Relaxed structures from a DFT study of interstitial N inside the layer in free-standing monolayer 2H-MoTe2

They can include metastable forms and reference structures, such as a clean host or a free molecule. Learned potentials proposed many of the starting structures, and made any amorphous part.

A slab (Mo36NTe72, charge +1, net moment 2 μB), relaxed in HSE06:
109
Lattice="21.0747 0 0 -10.5374 18.2512 0 0 0 20" pbc="T T F"
Te 17.47 2.083 8.139
Te -8.724 17.205 8.141
Te 0.053 2.034 8.179
Te 3.522 2.009 8.22
Te 7.028 2.028 8.202
Te 10.526 2.032 8.209
Te 14.02 2.036 8.21
Te -1.77 5.053 8.197
Te 1.747 5.066 8.212
Te 5.264 5.066 8.211
Te 8.773 5.074 8.209
Te 12.278 5.079 8.205
Te 15.785 5.092 8.211
Te -3.513 8.107 8.209
Te -0.004 8.101 8.214
Te 3.512 8.108 8.209
Te 7.021 8.114 8.207
Te 10.529 8.117 8.209
Te 14.041 8.12 8.209
Te -5.261 11.147 8.21
Te -1.749 11.148 8.21
Te 1.763 11.15 8.211
Te 5.271 11.156 8.208
Te 8.782 11.16 8.21
Te 12.296 11.151 8.202
Te -7.006 14.184 8.215
Te -3.496 14.186 8.202
Te 0.008 14.193 8.21
Te 3.52 14.205 8.213
Te 7.023 14.205 8.211
Te 10.558 14.197 8.219
Te -5.249 17.227 8.215
Te -1.747 17.235 8.21
Te 1.759 17.241 8.208
Te 8.803 17.189 8.179
Te 5.277 17.258 8.197
Mo 7.037 0.007 9.997
Mo 10.543 0.004 9.998
Mo 14.054 0.007 9.999
Mo 17.552 0.061 10
N 19.467 0.93 10.001
Mo 1.758 3.031 9.999
Mo 5.277 3.034 9.997
Mo 8.772 3.044 9.997
Mo 19.261 3.022 10
Mo 12.274 3.055 9.998
Mo 15.777 3.058 10
Mo -0.021 6.062 9.999
Mo 3.505 6.079 9.998
Mo 7.017 6.088 9.997
Mo 10.528 6.09 9.997
Mo 14.029 6.094 9.998
Mo 17.559 6.076 9.999
Mo -1.758 9.118 9.998
Mo 1.758 9.117 9.998
Mo 5.268 9.127 9.997
Mo 8.774 9.13 9.997
Mo 12.286 9.133 9.997
Mo 15.806 9.119 9.998
Mo -3.504 12.165 9.997
Mo 0.007 12.164 9.997
Mo 3.521 12.171 9.997
Mo 7.025 12.177 9.997
Mo 10.549 12.165 9.997
Mo 14.05 12.154 9.997
Mo -8.756 15.236 9.997
Mo -5.244 15.196 9.997
Mo -1.75 15.203 9.997
Mo 1.761 15.215 9.998
Mo 5.277 15.238 9.998
Mo 8.79 15.214 9.998
Mo -10.399 18.171 9.999
Mo -7.035 18.216 9.998
Te 0.055 2.034 11.819
Te 3.523 2.009 11.776
Te 7.028 2.028 11.793
Te 10.525 2.032 11.787
Te 14.019 2.036 11.788
Te -1.769 5.054 11.802
Te 1.748 5.066 11.785
Te 5.265 5.066 11.784
Te 8.772 5.074 11.785
Te 12.277 5.08 11.79
Te 15.784 5.092 11.788
Te -3.514 8.108 11.788
Te -0.003 8.102 11.783
Te 3.513 8.109 11.786
Te 7.021 8.114 11.787
Te 10.529 8.117 11.785
Te 14.041 8.12 11.787
Te -5.262 11.148 11.784
Te -1.749 11.149 11.785
Te 1.763 11.15 11.784
Te 5.272 11.155 11.786
Te 8.782 11.159 11.784
Te 12.296 11.151 11.793
Te -7.006 14.184 11.779
Te -3.497 14.187 11.792
Te 0.008 14.193 11.785
Te 3.519 14.204 11.782
Te 7.023 14.204 11.785
Te 10.559 14.196 11.776
Te -5.248 17.227 11.779
Te -1.748 17.234 11.784
Te 1.758 17.24 11.788
Te 8.804 17.187 11.819
Te 5.277 17.258 11.801
Te 17.47 2.083 11.861
Te -8.723 17.204 11.855

A slab (Mo36NTe72, charge +1), relaxed in HSE06:
109
Lattice="21.0747 0 0 -10.5374 18.2512 0 0 0 20" pbc="T T F"
Te 3.538 2.018 8.207
Te 7.036 2.028 8.205
Te 10.533 2.028 8.206
Te 14.031 2.018 8.21
Te 0.066 2.065 8.233
Te 17.502 2.063 8.23
Te -1.754 5.094 8.162
Te 1.763 5.092 8.206
Te 5.273 5.069 8.218
Te 8.784 5.07 8.21
Te 12.295 5.069 8.217
Te 15.806 5.091 8.21
Te -3.511 8.113 8.218
Te 0.004 8.113 8.22
Te 3.521 8.117 8.206
Te 7.03 8.109 8.208
Te 10.539 8.109 8.209
Te 14.047 8.116 8.207
Te 5.269 11.144 8.206
Te 12.299 11.144 8.205
Te -5.265 11.152 8.212
Te -1.753 11.156 8.209
Te 1.758 11.153 8.21
Te 8.784 11.15 8.218
Te -7.021 14.192 8.219
Te -3.507 14.193 8.207
Te 0 14.192 8.208
Te 3.514 14.192 8.22
Te 7.009 14.179 8.206
Te 10.559 14.179 8.206
Te -8.758 17.224 8.161
Te -5.263 17.236 8.219
Te -1.753 17.236 8.212
Te 1.756 17.236 8.218
Te 5.249 17.224 8.162
Te 8.783 17.162 8.232
Mo 7.033 0.009 9.999
Mo 10.536 0.007 10
N 19.32 1.013 10.001
Mo 5.283 3.03 9.999
Mo 8.783 3.043 9.999
Mo 12.285 3.032 10
Mo -1.755 3.127 10.001
Mo 1.821 3.076 10
Mo 15.752 3.073 10.001
Mo -3.485 6.07 10.001
Mo -0.02 6.067 10
Mo 3.512 6.097 9.999
Mo 7.031 6.085 9.999
Mo 10.538 6.084 9.999
Mo 14.054 6.096 10
Mo -1.755 9.132 10
Mo 1.77 9.125 10
Mo 5.275 9.122 9.999
Mo 8.783 9.12 9.999
Mo 12.294 9.124 9.999
Mo 15.8 9.124 10
Mo -3.508 12.168 9.999
Mo 0.002 12.167 9.999
Mo 3.52 12.156 9.999
Mo 7.013 12.162 9.999
Mo 10.555 12.161 9.999
Mo 14.047 12.157 9.999
Mo 8.784 15.137 9.999
Mo -8.779 15.237 9.999
Mo -5.259 15.204 9.999
Mo -1.754 15.206 9.999
Mo 1.751 15.205 10
Mo 5.273 15.236 10
Mo -10.46 18.207 10
Mo -7.047 18.236 9.999
Mo 3.538 18.234 10.001
Mo 6.952 18.208 10.001
Te 3.538 2.018 11.792
Te 7.036 2.028 11.794
Te 10.532 2.029 11.793
Te 14.03 2.017 11.792
Te 0.067 2.065 11.768
Te 17.502 2.063 11.773
Te -1.753 5.094 11.839
Te 1.763 5.092 11.793
Te 5.273 5.069 11.78
Te 8.784 5.071 11.789
Te 12.294 5.07 11.783
Te 15.806 5.092 11.792
Te -3.511 8.114 11.782
Te 0.004 8.113 11.78
Te 3.521 8.117 11.793
Te 7.03 8.109 11.79
Te 10.538 8.109 11.789
Te 14.047 8.117 11.793
Te 5.269 11.144 11.793
Te 12.299 11.144 11.794
Te -5.266 11.153 11.787
Te -1.754 11.156 11.791
Te 1.758 11.153 11.789
Te 8.784 11.15 11.78
Te -7.021 14.192 11.779
Te -3.507 14.193 11.791
Te 0 14.192 11.79
Te 3.514 14.191 11.779
Te 7.009 14.179 11.793
Te 10.559 14.179 11.792
Te -8.757 17.224 11.838
Te -5.263 17.236 11.779
Te -1.754 17.235 11.787
Te 1.755 17.235 11.782
Te 5.25 17.223 11.839
Te 8.783 17.161 11.767

A slab (Mo36NTe72, charge -1), relaxed in r2SCAN+rVV10:
109
Lattice="21.2375 0 0 -10.6187 18.3922 0 0 0 20" pbc="T T F"
Te 0.103 2.103 8.106
Te 17.596 2.104 8.103
Te 8.851 17.254 8.105
Te 3.549 2.036 8.215
Te 7.083 2.039 8.204
Te 10.618 2.039 8.205
Te 14.152 2.036 8.216
Te -1.769 5.095 8.197
Te 1.768 5.122 8.214
Te 5.31 5.11 8.206
Te 8.851 5.108 8.209
Te 12.391 5.11 8.205
Te 15.934 5.122 8.216
Te -3.533 8.179 8.203
Te -0.004 8.178 8.205
Te 3.538 8.181 8.204
Te 7.079 8.176 8.209
Te 10.622 8.176 8.21
Te 14.163 8.18 8.205
Te -5.305 11.243 8.209
Te -1.769 11.243 8.205
Te 1.768 11.243 8.207
Te 5.305 11.241 8.205
Te 8.851 11.242 8.206
Te 12.396 11.241 8.205
Te -7.072 14.308 8.204
Te -3.536 14.305 8.204
Te -0.001 14.305 8.205
Te 3.536 14.309 8.204
Te 7.069 14.304 8.215
Te 10.633 14.303 8.216
Te -8.861 17.378 8.197
Te -5.308 17.365 8.205
Te -1.769 17.368 8.208
Te 1.771 17.365 8.203
Te 5.324 17.379 8.198
Mo 17.74 0.025 10
Mo 21.202 0.022 10
N 19.469 1.024 9.999
Mo 19.468 3.022 10
Mo 1.785 3.075 10
Mo 5.324 3.067 10
Mo 8.85 3.061 10
Mo 12.377 3.068 10.001
Mo 15.918 3.073 10.002
Mo -3.52 6.144 10.001
Mo -0.016 6.141 10
Mo 3.548 6.143 10
Mo 7.08 6.132 10
Mo 10.622 6.131 10.001
Mo 14.152 6.143 10.001
Mo -5.304 9.198 10.001
Mo -1.769 9.204 10
Mo 1.768 9.199 10
Mo 5.307 9.199 10
Mo 8.85 9.199 10
Mo 12.395 9.2 10.001
Mo -7.075 12.265 10.001
Mo -3.534 12.265 10.001
Mo -0.002 12.264 10
Mo 3.537 12.265 10
Mo 7.075 12.251 10
Mo 10.626 12.25 10.001
Mo -8.828 15.338 10.001
Mo -5.302 15.323 10.001
Mo -1.769 15.323 10
Mo 1.765 15.325 10
Mo 5.292 15.338 10
Mo 8.851 15.314 10.001
Mo -7.079 18.373 10
Mo -3.538 18.39 10
Mo 0.002 18.389 10
Mo 3.54 18.372 10
Te 3.549 2.036 11.786
Te 7.083 2.039 11.796
Te 10.617 2.039 11.796
Te 14.151 2.035 11.786
Te -1.769 5.095 11.804
Te 1.768 5.122 11.786
Te 5.31 5.11 11.794
Te 8.85 5.108 11.792
Te 12.39 5.11 11.796
Te 15.933 5.122 11.786
Te -3.533 8.179 11.798
Te -0.004 8.178 11.796
Te 3.538 8.18 11.796
Te 7.079 8.176 11.792
Te 10.622 8.176 11.792
Te 14.163 8.18 11.796
Te -5.304 11.243 11.793
Te -1.768 11.243 11.796
Te 1.768 11.242 11.793
Te 5.305 11.241 11.795
Te 8.85 11.241 11.796
Te 12.396 11.241 11.797
Te -7.072 14.309 11.798
Te -3.536 14.305 11.797
Te -0.001 14.305 11.796
Te 3.535 14.309 11.797
Te 7.068 14.304 11.786
Te 10.632 14.304 11.786
Te -8.861 17.378 11.804
Te -5.308 17.366 11.796
Te -1.769 17.368 11.793
Te 1.771 17.365 11.797
Te 5.324 17.379 11.802
Te 0.102 2.102 11.894
Te 17.598 2.103 11.897
Te 8.851 17.255 11.896

A slab (Mo36NTe72, charge -1, net moment 2 μB), relaxed in r2SCAN+rVV10:
109
Lattice="21.2375 0 0 -10.6187 18.3922 0 0 0 20" pbc="T T F"
Te -1.767 5.227 8.083
Te 3.576 2.043 8.231
Te 14.125 2.042 8.231
Te 0.077 2.101 8.182
Te 17.626 2.1 8.179
Te 1.782 5.126 8.214
Te 15.92 5.127 8.214
Te -3.547 8.209 8.224
Te 0.011 8.208 8.225
Te 3.543 8.174 8.234
Te 14.158 8.176 8.233
Te -5.301 11.25 8.242
Te 1.765 11.248 8.241
Te 5.295 11.223 8.246
Te 8.85 11.229 8.242
Te 12.405 11.225 8.244
Te -1.768 11.258 8.229
Te -7.042 14.296 8.24
Te -3.526 14.308 8.248
Te -0.011 14.307 8.249
Te 3.506 14.295 8.242
Te 8.848 17.177 8.151
Te -8.759 17.348 8.181
Te 5.221 17.346 8.181
Te 7.092 2.045 8.262
Te 10.609 2.045 8.262
Te 5.314 5.104 8.265
Te 8.851 5.106 8.261
Te 12.387 5.105 8.262
Te 7.08 8.167 8.256
Te 10.621 8.168 8.256
Te 7.024 14.278 8.254
Te 10.674 14.283 8.26
Te -5.276 17.366 8.26
Te -1.768 17.372 8.257
Te 1.739 17.366 8.258
N 19.468 0.306 9.544
Mo -1.77 3.299 9.912
Mo 3.561 0.002 10.037
Mo 14.138 0 10.036
Mo 1.838 3.099 10.006
Mo 15.867 3.097 10.004
Mo -3.511 6.144 9.989
Mo -0.024 6.142 9.99
Mo 3.528 6.146 10.036
Mo 14.172 6.146 10.034
Mo -1.769 9.219 10.017
Mo 1.783 9.206 10.029
Mo 5.299 9.185 10.042
Mo 8.85 9.198 10.044
Mo 12.402 9.187 10.041
Mo 15.919 9.206 10.029
Mo 7.066 12.233 10.034
Mo 10.635 12.232 10.034
Mo -7.067 12.261 10.04
Mo -3.527 12.264 10.039
Mo -0.008 12.262 10.039
Mo 3.528 12.259 10.041
Mo 8.843 15.22 10.046
Mo -5.289 15.312 10.048
Mo 1.752 15.313 10.047
Mo 5.239 15.348 10.039
Mo -8.771 15.352 10.039
Mo 6.998 18.227 9.987
Mo 10.699 18.225 9.985
Mo 7.098 0.004 10.057
Mo 10.603 0.003 10.057
Mo 5.32 3.051 10.053
Mo 8.85 3.068 10.061
Mo 12.382 3.053 10.051
Mo 7.086 6.13 10.053
Mo 10.617 6.129 10.052
Mo -1.769 15.328 10.051
Te -0.05 2.023 11.672
Te 17.75 2.023 11.675
Te 3.529 2.047 11.838
Te 14.174 2.047 11.836
Te 1.743 5.115 11.807
Te 5.297 5.111 11.831
Te 12.405 5.111 11.831
Te 15.958 5.115 11.803
Te -1.768 5.151 11.837
Te -3.535 8.175 11.798
Te -0.001 8.175 11.798
Te 3.53 8.173 11.838
Te 7.078 8.177 11.838
Te 10.624 8.177 11.837
Te 14.171 8.174 11.837
Te -5.299 11.237 11.83
Te -1.768 11.235 11.834
Te 1.762 11.237 11.832
Te 5.3 11.228 11.833
Te 8.85 11.242 11.833
Te 12.4 11.229 11.833
Te -7.052 14.295 11.846
Te -3.529 14.297 11.845
Te -0.008 14.297 11.844
Te 3.515 14.295 11.844
Te 7.036 14.281 11.823
Te 10.662 14.286 11.818
Te -5.298 17.368 11.835
Te 1.761 17.368 11.837
Te 7.082 2.045 11.856
Te 10.62 2.045 11.854
Te 8.851 5.113 11.853
Te 8.847 17.219 11.917
Te -8.812 17.368 11.869
Te -1.768 17.366 11.855
Te 5.273 17.365 11.869

A slab (Mo36NTe72, charge -1, net moment 2 μB), relaxed in r2SCAN+rVV10:
109
Lattice="21.2375 0 0 -10.6187 18.3922 0 0 0 20" pbc="T T F"
Te 3.555 2.035 8.214
Te 7.083 2.042 8.202
Te 10.612 2.043 8.206
Te 14.14 2.036 8.208
Te 0.077 2.086 8.17
Te 17.626 2.09 8.182
Te -1.769 5.113 8.17
Te 1.771 5.127 8.211
Te 5.31 5.11 8.209
Te 8.848 5.109 8.209
Te 12.386 5.109 8.209
Te 15.927 5.127 8.212
Te -3.537 8.174 8.212
Te -0.002 8.174 8.213
Te 3.54 8.179 8.203
Te 7.079 8.174 8.208
Te 10.619 8.175 8.208
Te 14.158 8.18 8.207
Te -5.307 11.241 8.209
Te -1.769 11.242 8.208
Te 1.769 11.24 8.209
Te 5.305 11.236 8.204
Te 8.847 11.239 8.209
Te 12.393 11.238 8.204
Te -7.078 14.308 8.212
Te -3.536 14.305 8.207
Te 0 14.305 8.206
Te 3.54 14.308 8.213
Te 7.064 14.294 8.206
Te 10.632 14.297 8.213
Te 8.854 17.286 8.177
Te -8.844 17.368 8.165
Te -5.31 17.369 8.212
Te -1.771 17.37 8.209
Te 1.773 17.37 8.212
Te 5.309 17.371 8.172
Mo 7.08 0.006 10
Mo 10.617 0.001 10
N 19.478 1.023 10
Mo -1.756 3.116 10.001
Mo 1.804 3.088 10
Mo 5.326 3.065 10
Mo 8.843 3.063 10
Mo 12.376 3.062 10
Mo 15.88 3.086 10.001
Mo -3.511 6.124 10.001
Mo -0.027 6.12 10.001
Mo 3.545 6.144 10
Mo 7.078 6.132 10
Mo 10.618 6.132 10
Mo 14.151 6.141 10
Mo -5.308 9.198 10
Mo -1.771 9.201 10
Mo 1.776 9.196 10
Mo 5.307 9.196 10
Mo 8.849 9.196 9.999
Mo 12.389 9.2 10
Mo 10.626 12.25 9.999
Mo -7.08 12.261 10
Mo -3.538 12.262 10
Mo 0.001 12.265 10
Mo 3.541 12.257 10
Mo 7.069 12.255 9.999
Mo -5.304 15.324 10
Mo -1.766 15.326 10
Mo 1.766 15.326 10
Mo 8.841 15.281 10
Mo -8.841 15.359 10
Mo 5.311 15.352 10
Mo -10.565 18.37 10
Mo -7.104 18.368 10
Mo 3.561 18.378 10
Mo 7.043 18.366 10
Te 3.555 2.035 11.786
Te 7.083 2.042 11.798
Te 10.611 2.043 11.794
Te 14.139 2.036 11.793
Te 0.078 2.085 11.831
Te 17.626 2.089 11.819
Te -1.769 5.113 11.832
Te 1.771 5.127 11.79
Te 5.31 5.11 11.791
Te 8.848 5.11 11.79
Te 12.386 5.109 11.791
Te 15.926 5.127 11.789
Te -3.537 8.174 11.79
Te -0.001 8.175 11.788
Te 3.541 8.179 11.796
Te 7.079 8.175 11.791
Te 10.619 8.176 11.791
Te 14.157 8.18 11.793
Te -5.308 11.242 11.791
Te -1.769 11.242 11.793
Te 1.769 11.24 11.791
Te 5.305 11.236 11.795
Te 8.848 11.239 11.789
Te 12.392 11.238 11.795
Te -7.078 14.308 11.788
Te -3.536 14.305 11.793
Te 0.001 14.306 11.794
Te 3.541 14.307 11.787
Te 7.064 14.294 11.793
Te 10.632 14.297 11.786
Te 8.854 17.285 11.823
Te -8.843 17.367 11.835
Te -5.31 17.369 11.788
Te -1.771 17.37 11.791
Te 1.772 17.37 11.788
Te 5.309 17.37 11.828

A slab (Mo36NTe72, charge -1), relaxed in HSE06:
109
Lattice="21.0747 0 0 -10.5374 18.2512 0 0 0 20" pbc="T T F"
Te 0.092 2.082 8.123
Te 17.469 2.082 8.122
Te 8.781 17.13 8.122
Te 3.52 2.019 8.221
Te 7.028 2.023 8.21
Te 10.535 2.023 8.211
Te 14.043 2.019 8.222
Te -1.756 5.058 8.199
Te 1.752 5.081 8.221
Te 5.267 5.069 8.212
Te 8.781 5.068 8.215
Te 12.295 5.069 8.212
Te 15.81 5.08 8.222
Te -3.507 8.114 8.211
Te -0.005 8.114 8.211
Te 3.51 8.117 8.21
Te 7.023 8.113 8.215
Te 10.539 8.112 8.215
Te 14.053 8.116 8.211
Te -5.266 11.155 8.214
Te -1.756 11.156 8.21
Te 1.754 11.155 8.214
Te 5.263 11.154 8.21
Te 8.781 11.155 8.212
Te 12.299 11.154 8.21
Te -7.02 14.199 8.211
Te -3.51 14.194 8.21
Te -0.002 14.194 8.21
Te 3.508 14.199 8.212
Te 7.014 14.194 8.221
Te 10.549 14.194 8.221
Te -8.792 17.244 8.199
Te -5.269 17.233 8.211
Te -1.756 17.234 8.214
Te 1.757 17.232 8.211
Te 5.279 17.244 8.2
Mo 17.587 0.015 10
Mo 21.049 0.015 10
N 19.318 1.014 10
Mo 5.282 3.042 9.999
Mo 8.781 3.037 9.999
Mo 12.281 3.042 10
Mo 15.793 3.05 10.001
Mo 19.318 3.014 10
Mo 1.77 3.051 9.999
Mo -3.493 6.093 10
Mo -0.019 6.092 9.999
Mo 3.519 6.095 9.999
Mo 7.023 6.083 9.999
Mo 10.539 6.083 9.999
Mo 14.044 6.095 10
Mo -5.266 9.127 9.999
Mo -1.756 9.134 9.999
Mo 1.754 9.127 9.999
Mo 5.264 9.129 9.999
Mo 8.781 9.127 9.999
Mo 12.298 9.129 9.999
Mo -7.023 12.169 9.998
Mo -3.508 12.17 9.998
Mo -0.003 12.17 9.999
Mo 3.511 12.169 9.999
Mo 7.018 12.157 9.999
Mo 10.544 12.157 9.999
Mo -8.764 15.222 9.999
Mo -5.261 15.206 9.998
Mo -1.756 15.205 9.998
Mo 1.749 15.206 9.999
Mo 5.252 15.222 10
Mo 8.781 15.194 9.999
Mo -7.027 18.231 9.999
Mo -3.513 18.249 9.998
Mo 0.001 18.249 9.999
Mo 3.515 18.23 10
Te 3.52 2.019 11.777
Te 7.028 2.023 11.788
Te 10.535 2.023 11.788
Te 14.042 2.019 11.778
Te -1.756 5.058 11.8
Te 1.753 5.081 11.778
Te 5.268 5.069 11.786
Te 8.781 5.068 11.782
Te 12.295 5.069 11.787
Te 15.81 5.081 11.778
Te -3.507 8.115 11.787
Te -0.004 8.114 11.787
Te 3.51 8.117 11.787
Te 7.023 8.113 11.783
Te 10.539 8.113 11.783
Te 14.053 8.117 11.788
Te -5.266 11.156 11.783
Te -1.756 11.157 11.787
Te 1.754 11.155 11.784
Te 5.263 11.154 11.788
Te 8.781 11.155 11.785
Te 12.299 11.154 11.787
Te -7.02 14.198 11.786
Te -3.51 14.194 11.787
Te -0.002 14.194 11.787
Te 3.508 14.198 11.787
Te 7.014 14.193 11.777
Te 10.549 14.194 11.777
Te -8.791 17.243 11.799
Te -5.269 17.232 11.786
Te -1.756 17.234 11.783
Te 1.756 17.232 11.787
Te 5.279 17.244 11.8
Te 0.093 2.082 11.877
Te 17.47 2.082 11.877
Te 8.781 17.129 11.878

A slab (Mo36NTe72, charge -2, net moment 1 μB), relaxed in r2SCAN+rVV10:
109
Lattice="21.2375 0 0 -10.6187 18.3922 0 0 0 20" pbc="T T F"
Te 0.181 2.151 7.918
Te 5.298 17.365 8.15
Te 3.568 2.039 8.229
Te 7.084 2.032 8.215
Te 10.608 2.039 8.195
Te 14.126 2.029 8.18
Te 17.628 2.137 8.237
Te 1.78 5.139 8.229
Te 5.321 5.116 8.187
Te 8.849 5.107 8.211
Te 12.386 5.103 8.223
Te 15.905 5.14 8.19
Te -3.533 8.203 8.182
Te -0.003 8.196 8.174
Te 3.533 8.184 8.216
Te 7.078 8.174 8.211
Te 10.626 8.177 8.204
Te 14.172 8.192 8.215
Te -5.293 11.248 8.192
Te -1.762 11.241 8.218
Te 1.768 11.246 8.205
Te 5.301 11.233 8.195
Te 8.844 11.239 8.22
Te 12.412 11.241 8.214
Te -7.05 14.296 8.178
Te -3.533 14.31 8.217
Te 0.003 14.305 8.192
Te 3.54 14.306 8.22
Te 7.049 14.286 8.179
Te 10.635 14.27 8.185
Te 8.894 17.267 8.234
Te -5.292 17.357 8.172
Te -1.764 17.364 8.204
Te 1.772 17.37 8.221
Te -1.78 5.066 8.311
Te -8.892 17.385 8.308
Mo 10.608 0.01 10
Mo -0.015 0.418 9.999
N 19.359 0.96 10
Mo -1.416 2.845 10.001
Mo 12.368 3.03 10.001
Mo 1.74 3.051 10
Mo 5.335 3.099 9.999
Mo 8.856 3.056 10
Mo 15.767 3.134 10.002
Mo 3.581 6.136 10
Mo 7.071 6.126 10
Mo 10.611 6.138 10
Mo 14.156 6.148 10.002
Mo 0.037 6.218 10.001
Mo 17.61 6.221 10.002
Mo -5.278 9.231 10.001
Mo -1.756 9.185 10.001
Mo 1.743 9.21 10
Mo 5.307 9.207 10
Mo 8.852 9.186 9.999
Mo 12.394 9.199 10
Mo 3.543 12.248 9.999
Mo -7.033 12.271 9.999
Mo -3.542 12.26 9.999
Mo 0.01 12.28 10
Mo 7.04 12.262 9.999
Mo 10.633 12.251 9.998
Mo 8.83 15.155 9.998
Mo 12.423 15.205 9.998
Mo -5.312 15.344 9.998
Mo -1.748 15.325 9.999
Mo 1.754 15.317 10
Mo 5.312 15.355 9.999
Mo 6.975 18.333 10
Mo -6.986 18.379 9.998
Mo -3.542 18.361 9.999
Mo 3.565 18.382 10.001
Te -1.779 5.065 11.692
Te -8.892 17.384 11.688
Te 3.568 2.038 11.77
Te 7.083 2.032 11.783
Te 10.607 2.038 11.805
Te 14.125 2.027 11.823
Te 17.629 2.136 11.766
Te 1.781 5.138 11.773
Te 5.321 5.116 11.813
Te 8.848 5.107 11.789
Te 12.385 5.104 11.779
Te 15.905 5.14 11.814
Te -3.533 8.204 11.821
Te -0.002 8.197 11.828
Te 3.533 8.184 11.784
Te 7.079 8.175 11.788
Te 10.625 8.178 11.795
Te 14.171 8.193 11.786
Te -5.294 11.249 11.807
Te -1.762 11.242 11.782
Te 1.768 11.247 11.795
Te 5.301 11.233 11.804
Te 8.844 11.24 11.777
Te 12.411 11.243 11.784
Te -7.051 14.296 11.818
Te -3.534 14.31 11.781
Te 0.002 14.306 11.807
Te 3.541 14.306 11.779
Te 7.05 14.285 11.819
Te 10.635 14.27 11.81
Te 8.895 17.265 11.764
Te -5.292 17.356 11.825
Te -1.765 17.364 11.794
Te 1.771 17.37 11.779
Te 5.298 17.364 11.851
Te 0.183 2.15 12.082

A slab (Mo36NTe72, charge -2, net moment 1 μB), relaxed in HSE06:
109
Lattice="21.0747 0 0 -10.5374 18.2512 0 0 0 20" pbc="T T F"
Te 0.167 2.123 7.929
Te 3.545 2.03 8.231
Te 7.026 2.016 8.223
Te 10.514 2.02 8.2
Te 13.986 1.993 8.167
Te 1.775 5.096 8.229
Te 5.285 5.079 8.192
Te 8.781 5.069 8.215
Te 12.288 5.059 8.227
Te 15.789 5.098 8.216
Te -0.004 8.13 8.184
Te 3.503 8.118 8.222
Te 7.024 8.112 8.215
Te 10.545 8.117 8.216
Te 14.063 8.129 8.217
Te -3.506 8.165 8.164
Te 5.251 11.137 8.2
Te -5.255 11.163 8.202
Te -1.748 11.159 8.223
Te 1.749 11.157 8.208
Te 8.769 11.155 8.229
Te 12.315 11.157 8.219
Te -6.976 14.175 8.167
Te -3.505 14.201 8.224
Te -0.004 14.194 8.196
Te 3.501 14.19 8.228
Te 6.964 14.157 8.168
Te 10.553 14.167 8.219
Te -5.255 17.224 8.186
Te -1.757 17.23 8.209
Te 1.746 17.23 8.227
Te 5.247 17.224 8.158
Te 17.488 2.119 8.268
Te -1.767 5.037 8.316
Te 8.824 17.126 8.27
Te -8.815 17.244 8.319
Mo 3.605 0.005 10
Mo 10.516 0.007 9.999
Mo -0.003 0.423 10.001
N 19.212 0.953 10.001
Mo -1.391 2.828 9.999
Mo 1.735 3.03 9.999
Mo 8.782 3.036 9.998
Mo 12.26 2.998 9.998
Mo 5.292 3.079 9.999
Mo 15.598 3.063 9.999
Mo 3.556 6.085 9.998
Mo 7.02 6.081 9.998
Mo 10.529 6.085 9.998
Mo 14.035 6.107 9.998
Mo -3.576 6.232 9.998
Mo 0.05 6.161 9.998
Mo -1.749 9.12 9.998
Mo 1.727 9.14 9.998
Mo 5.264 9.129 9.998
Mo 8.778 9.117 9.999
Mo 12.306 9.133 9.999
Mo -5.238 9.157 9.998
Mo 3.508 12.145 9.999
Mo 10.55 12.143 10
Mo -6.982 12.178 10
Mo -3.512 12.168 9.999
Mo 0.009 12.186 9.998
Mo 6.97 12.16 10
Mo 8.695 15.019 10.001
Mo -8.685 15.081 10.001
Mo -5.27 15.219 10
Mo -1.736 15.208 9.999
Mo 1.73 15.194 9.999
Mo 5.258 15.227 10
Mo -3.515 18.219 9.999
Mo 3.523 18.233 9.999
Mo 6.91 18.184 10
Te 17.487 2.121 11.731
Te -1.767 5.038 11.68
Te 8.824 17.127 11.733
Te -8.815 17.244 11.683
Te 3.545 2.032 11.768
Te 7.026 2.017 11.775
Te 10.514 2.021 11.797
Te 13.986 1.994 11.831
Te 1.775 5.097 11.767
Te 5.285 5.08 11.805
Te 8.781 5.07 11.782
Te 12.289 5.059 11.769
Te 15.79 5.099 11.78
Te -0.005 8.13 11.811
Te 3.503 8.118 11.774
Te 7.024 8.111 11.782
Te 10.545 8.116 11.782
Te 14.064 8.129 11.779
Te -3.506 8.165 11.832
Te 5.25 11.136 11.798
Te -5.254 11.162 11.796
Te -1.748 11.158 11.774
Te 1.749 11.157 11.789
Te 8.769 11.154 11.771
Te 12.316 11.156 11.781
Te -6.975 14.174 11.834
Te -3.504 14.2 11.775
Te -0.004 14.193 11.801
Te 3.5 14.189 11.771
Te 6.963 14.157 11.833
Te 10.554 14.166 11.783
Te -5.255 17.224 11.814
Te -1.757 17.23 11.79
Te 1.745 17.23 11.771
Te 5.246 17.224 11.842
Te 0.168 2.125 12.071
